Relaxed structures from a DFT study of these cases:
- a 2-atom Ag cluster on Al(111)
- a single Ag adatom on Al(111)
- a 3-atom Ag cluster on Al(111)
- a 4-atom Ag cluster on Al(111)
- a 5-atom Ag cluster on Al(111)
- a 6-atom Ag cluster on Al(111)

They can include metastable forms and reference structures, such as a clean host or a free molecule. Learned potentials proposed many of the starting structures, and made any amorphous part.

A slab (Ag6Al64), relaxed in RPBE with the first 32 atoms held:
70
Lattice="11.4993 0 0 5.7497 9.9587 0 0 0 25.8846" pbc="T T F"
Al 1.437 0.83 2.038
Al 4.313 0.83 2.038
Al 7.187 0.83 2.038
Al 10.062 0.83 2.038
Al 2.875 3.319 2.038
Al 5.75 3.319 2.038
Al 8.624 3.319 2.038
Al 11.499 3.319 2.038
Al 4.313 5.809 2.038
Al 7.187 5.809 2.038
Al 10.062 5.809 2.038
Al 12.936 5.809 2.038
Al 5.75 8.298 2.038
Al 8.625 8.298 2.038
Al 11.499 8.298 2.038
Al 14.374 8.298 2.038
Al 2.875 1.66 4.385
Al 5.75 1.66 4.385
Al 8.625 1.66 4.385
Al 11.499 1.66 4.385
Al 4.313 4.15 4.385
Al 7.187 4.15 4.385
Al 10.062 4.15 4.385
Al 12.936 4.15 4.385
Al 5.75 6.639 4.385
Al 8.625 6.639 4.385
Al 11.499 6.639 4.385
Al 14.374 6.639 4.385
Al 7.187 9.129 4.385
Al 10.062 9.129 4.385
Al 12.936 9.129 4.385
Al 15.812 9.129 4.385
Al 0.021 0.013 6.719
Al 8.604 0.013 6.718
Al 4.312 2.487 6.675
Al 7.2 2.485 6.73
Al 12.924 2.485 6.73
Al 5.751 4.981 6.689
Al 8.627 4.992 6.69
Al 11.496 4.992 6.69
Al 14.373 4.981 6.689
Al 4.312 7.448 6.686
Al 7.201 7.485 6.72
Al 10.062 7.492 6.733
Al 12.923 7.485 6.719
Al 8.611 9.946 6.743
Al 11.512 9.946 6.744
Al 10.062 2.515 6.752
Al 4.311 0.841 9.049
Al 10.061 0.824 9.02
Al 2.876 3.317 9.037
Al 5.745 3.317 9.037
Al 7.188 5.819 9.036
Al 12.933 5.819 9.036
Al 10.061 5.852 9.047
Al 5.737 8.245 8.983
Al 14.384 8.245 8.983
Al 1.501 0.859 9.147
Al 7.121 0.859 9.147
Al 8.624 3.415 9.097
Al 11.497 3.415 9.098
Al 4.311 5.711 9.067
Al 8.641 8.296 9.203
Al 11.48 8.296 9.203
Ag 4.311 7.365 11.149
Ag 8.599 1.809 11.214
Ag 11.523 1.809 11.214
Ag 6.86 9.057 11.25
Ag 13.261 9.057 11.251
Ag 15.81 9.747 12.572

A slab (Ag6Al64), relaxed in PBEsol with the first 32 atoms held:
70
Lattice="11.3542 0 0 5.6771 9.833 0 0 0 25.558" pbc="T T F"
Al 1.419 0.819 2.012
Al 4.258 0.819 2.012
Al 7.096 0.819 2.012
Al 9.935 0.819 2.012
Al 2.838 3.277 2.012
Al 5.677 3.277 2.012
Al 8.516 3.277 2.012
Al 11.354 3.277 2.012
Al 4.258 5.735 2.012
Al 7.096 5.735 2.012
Al 9.935 5.735 2.012
Al 12.773 5.735 2.012
Al 5.677 8.194 2.012
Al 8.516 8.194 2.012
Al 11.354 8.194 2.012
Al 14.193 8.194 2.012
Al 2.838 1.639 4.33
Al 5.677 1.639 4.33
Al 8.516 1.639 4.33
Al 11.354 1.639 4.33
Al 4.258 4.097 4.33
Al 7.096 4.097 4.33
Al 9.935 4.097 4.33
Al 12.773 4.097 4.33
Al 5.677 6.556 4.33
Al 8.516 6.556 4.33
Al 11.354 6.556 4.33
Al 14.193 6.556 4.33
Al 7.096 9.014 4.33
Al 9.935 9.014 4.33
Al 12.773 9.014 4.33
Al 15.613 9.014 4.33
Al 0.024 0.016 6.622
Al 8.492 0.016 6.621
Al 4.258 2.456 6.603
Al 7.105 2.459 6.647
Al 12.765 2.459 6.647
Al 5.681 4.916 6.615
Al 8.518 4.933 6.617
Al 11.352 4.933 6.618
Al 14.188 4.916 6.615
Al 4.258 7.347 6.579
Al 7.12 7.382 6.634
Al 12.75 7.382 6.634
Al 9.935 2.488 6.66
Al 9.935 7.399 6.668
Al 8.508 9.821 6.666
Al 11.361 9.821 6.666
Al 5.664 8.136 8.817
Al 14.205 8.136 8.817
Al 9.935 0.809 8.879
Al 2.838 3.275 8.945
Al 5.678 3.275 8.945
Al 4.258 5.63 8.948
Al 4.258 0.831 8.958
Al 1.487 0.851 9.018
Al 7.028 0.851 9.017
Al 8.516 3.379 8.981
Al 11.354 3.379 8.981
Al 7.097 5.748 8.956
Al 12.773 5.748 8.956
Al 9.935 5.783 8.953
Al 8.528 8.195 9.113
Al 11.342 8.195 9.114
Ag 4.257 7.318 10.905
Ag 8.525 1.751 10.985
Ag 11.344 1.751 10.985
Ag 6.694 8.959 11.018
Ag 13.175 8.959 11.017
Ag 15.611 9.624 12.262
